Relaxed point defects in Zn2Ni3O8 (C2/m)

Each is one defect in a periodic cell, named by the atoms that it adds and removes. Nearby atoms may have rearranged, and its site needn't be the most stable one. Unless it was free, the lattice is the bulk crystal's, which may come from another functional.

Co in place of one Ni atom (CoNi17O48Zn12, charge +1, atomic moments summing to 1.8 μB), loosely relaxed in HSE06:
78
Lattice="-2.2712 0 9.334 -4.8346 8.3678 -0.0139 -4.8346 -8.3678 -0.0139" pbc="T T T"
Ni -4.838 -8.36 -0.013
Ni -4.817 2.789 -0.012
Zn -7.8 -2.78 0.505
Zn -2.969 -0.019 0.517
Zn -7.717 2.783 0.464
O -6.074 -4.059 0.601
O -6.064 -1.546 0.59
O -1.231 -1.245 0.606
O -1.246 1.255 0.621
O -6.044 1.531 0.587
O -6.044 4.047 0.588
O -9.136 0.032 1.737
O -4.305 -2.808 1.759
O -4.284 2.792 1.761
O -4.323 -5.6 1.867
O -4.284 -0.004 1.957
O -4.285 5.592 1.956
Co -5.401 -6.919 2.32
Ni -5.401 -4.163 2.32
Ni -5.401 -1.386 2.32
Ni -5.4 1.39 2.32
Ni -5.4 4.198 2.32
Ni -5.401 6.989 2.32
O -6.517 -0.004 2.683
O -6.515 5.592 2.684
O -6.478 -5.6 2.771
O -6.496 -2.809 2.881
O -1.665 0.032 2.903
O -6.517 2.791 2.878
O -4.726 -4.059 4.038
O -4.737 -1.545 4.049
O -9.569 -1.245 4.034
O -9.555 1.255 4.018
Zn -3.001 -2.78 4.134
Zn -7.831 -0.019 4.123
O -4.756 1.531 4.052
O -4.756 4.047 4.051
Zn -3.082 2.783 4.175
Ni -10.797 0.007 4.639
Ni -5.965 -2.802 4.656
Ni -5.984 2.789 4.651
Zn -8.928 -2.787 5.185
Zn -4.087 -0.005 5.199
Zn -8.899 2.787 5.225
O -7.195 -4.051 5.257
O -7.187 -1.554 5.259
O -2.351 -1.241 5.271
O -2.357 1.256 5.272
O -7.205 1.531 5.261
O -7.203 4.045 5.262
O -5.432 -2.8 6.415
O -10.265 0.004 6.404
O -5.438 2.787 6.413
O -5.416 -5.583 6.62
O -5.42 -0.009 6.619
O -5.418 5.583 6.622
Ni -6.536 -6.967 6.987
Ni -6.536 -4.199 6.987
Ni -6.536 -1.396 6.987
Ni -6.536 1.382 6.987
Ni -6.536 4.194 6.987
Ni -6.535 6.971 6.986
O -7.656 -5.583 7.354
O -7.652 -0.009 7.355
O -7.653 5.583 7.351
O -7.64 -2.8 7.559
O -2.807 0.004 7.57
O -7.634 2.787 7.56
O -5.877 -4.051 8.716
O -5.885 -1.554 8.715
O -10.722 -1.241 8.703
O -10.715 1.256 8.702
O -5.866 1.531 8.712
Zn -4.173 2.786 8.749
O -5.869 4.044 8.711
Zn -4.144 -2.787 8.788
Zn -8.985 -0.005 8.775
Ni -7.107 -2.802 9.317

Co in place of one Ni atom (CoNi17O48Zn12, atomic moments summing to 1 μB), loosely relaxed in HSE06:
78
Lattice="-2.2712 0 9.334 -4.8346 8.3678 -0.0139 -4.8346 -8.3678 -0.0139" pbc="T T T"
Ni -4.834 -2.786 -0.008
Ni -4.832 2.791 -0.011
Zn -7.786 -2.786 0.516
Zn -2.958 -0.007 0.527
Zn -7.76 2.789 0.505
O -6.066 -4.037 0.595
O -6.062 -1.533 0.597
O -1.229 -1.254 0.607
O -1.232 1.238 0.619
O -6.06 1.536 0.594
O -6.061 4.044 0.592
O -9.114 -0.012 1.72
O -4.293 -2.78 1.754
O -4.299 2.79 1.754
O -4.315 -5.594 1.908
O -4.281 0.004 1.955
O -4.282 5.576 1.951
Co -5.391 -6.937 2.301
Ni -5.406 -4.179 2.323
Ni -5.399 -1.383 2.325
Ni -5.401 1.39 2.323
Ni -5.403 4.193 2.322
Ni -5.392 6.974 2.318
O -6.533 -5.548 2.692
O -6.516 0.003 2.701
O -6.516 5.583 2.695
O -6.499 -2.788 2.893
O -1.651 0.01 2.899
O -6.512 2.79 2.89
O -4.736 -4.046 4.048
O -9.568 -1.246 4.033
O -9.569 1.256 4.032
O -4.741 1.54 4.05
O -4.745 4.045 4.049
Zn -3.014 -2.786 4.128
O -4.737 -1.537 4.052
Zn -7.856 0.002 4.113
Zn -3.018 2.797 4.121
Ni -5.965 -8.359 4.65
Ni -5.966 -2.789 4.66
Ni -5.971 2.791 4.656
Zn -8.921 -2.786 5.18
Zn -4.081 0.004 5.198
Zn -8.923 2.785 5.195
O -7.198 -4.04 5.266
O -7.194 -1.538 5.262
O -2.36 -1.247 5.27
O -2.361 1.258 5.274
O -7.198 1.538 5.264
O -7.199 4.043 5.262
O -5.435 -2.791 6.425
O -10.27 0.004 6.406
O -5.434 2.791 6.42
O -5.419 -5.577 6.625
O -5.42 0.001 6.616
O -5.419 5.58 6.612
Ni -6.539 -6.964 6.989
Ni -6.54 -4.192 6.993
Ni -6.537 -1.387 6.989
Ni -6.536 1.389 6.989
Ni -6.537 4.193 6.987
Ni -6.538 6.968 6.983
O -7.657 -5.579 7.37
O -7.655 0.001 7.362
O -7.657 5.58 7.355
O -7.641 -2.788 7.559
O -2.808 0.001 7.562
O -7.64 2.79 7.557
O -5.879 -4.041 8.721
O -5.877 -1.537 8.715
O -10.711 -1.254 8.695
O -10.714 1.253 8.704
O -5.874 1.538 8.717
O -5.877 4.043 8.715
Zn -4.153 -2.787 8.791
Zn -8.994 -0.001 8.779
Zn -4.161 2.788 8.798
Ni -7.104 8.359 9.318

Co in place of one Ni atom (CoNi17O48Zn12, charge -1), loosely relaxed in HSE06:
78
Lattice="-2.2712 0 9.334 -4.8346 8.3678 -0.0139 -4.8346 -8.3678 -0.0139" pbc="T T T"
Ni -4.833 -2.782 -0.012
Ni -0.007 -0.005 0.003
Zn -7.782 -2.794 0.517
Zn -2.93 0.009 0.538
Zn -7.8 2.799 0.532
O -6.061 -4.036 0.586
O -6.063 -1.532 0.593
O -1.229 -1.262 0.608
O -1.243 1.231 0.575
O -6.068 1.536 0.593
O -6.066 4.04 0.592
O -4.292 -2.77 1.745
O -9.127 -0.041 1.722
O -4.297 2.783 1.744
O -4.272 -5.55 1.946
O -4.285 0.004 1.94
O -4.281 5.561 1.941
Co -5.4 -6.974 2.319
Ni -5.4 -4.195 2.319
Ni -5.401 -1.386 2.32
Ni -5.4 1.389 2.319
Ni -5.4 4.184 2.32
Ni -5.401 6.96 2.32
O -6.53 -5.551 2.693
O -6.516 0.005 2.7
O -6.52 5.561 2.699
O -6.509 -2.771 2.895
O -1.674 -0.041 2.917
O -6.503 2.783 2.895
O -4.737 -1.532 4.047
O -9.569 -1.262 4.032
O -4.733 1.536 4.046
O -4.735 4.04 4.047
O -4.741 -4.036 4.053
Zn -3.019 -2.794 4.123
Zn -7.871 0.01 4.102
O -9.559 1.233 4.065
Zn -3 2.798 4.108
Ni -10.793 -0.007 4.635
Ni -5.968 -2.781 4.652
Ni -5.962 2.787 4.655
Zn -8.917 -2.787 5.177
Zn -4.066 0.002 5.198
Zn -8.933 2.773 5.163
O -7.197 -4.032 5.263
O -7.197 -1.525 5.26
O -2.368 -1.263 5.277
O -2.357 1.255 5.269
O -7.184 1.536 5.26
O -7.197 4.035 5.26
O -5.432 -2.781 6.422
O -10.267 -0.003 6.419
O -5.429 2.788 6.422
O -5.419 -5.573 6.616
O -5.416 0.004 6.61
O -5.417 5.572 6.61
Ni -6.537 -6.967 6.987
Ni -6.536 -4.185 6.987
Ni -6.536 -1.382 6.987
Ni -6.536 1.39 6.987
Ni -6.536 4.188 6.986
Ni -6.535 6.965 6.986
O -7.654 -5.573 7.357
O -7.655 0.004 7.364
O -7.655 5.573 7.363
O -7.64 -2.781 7.552
O -2.805 -0.004 7.554
O -7.643 2.788 7.551
O -5.874 -4.032 8.711
O -5.874 -1.525 8.714
O -10.704 -1.263 8.697
O -10.714 1.256 8.704
O -5.888 1.537 8.713
O -5.876 4.035 8.712
Zn -4.155 -2.787 8.796
Zn -9.006 0.001 8.775
Zn -4.14 2.773 8.811
Ni -7.11 2.787 9.318
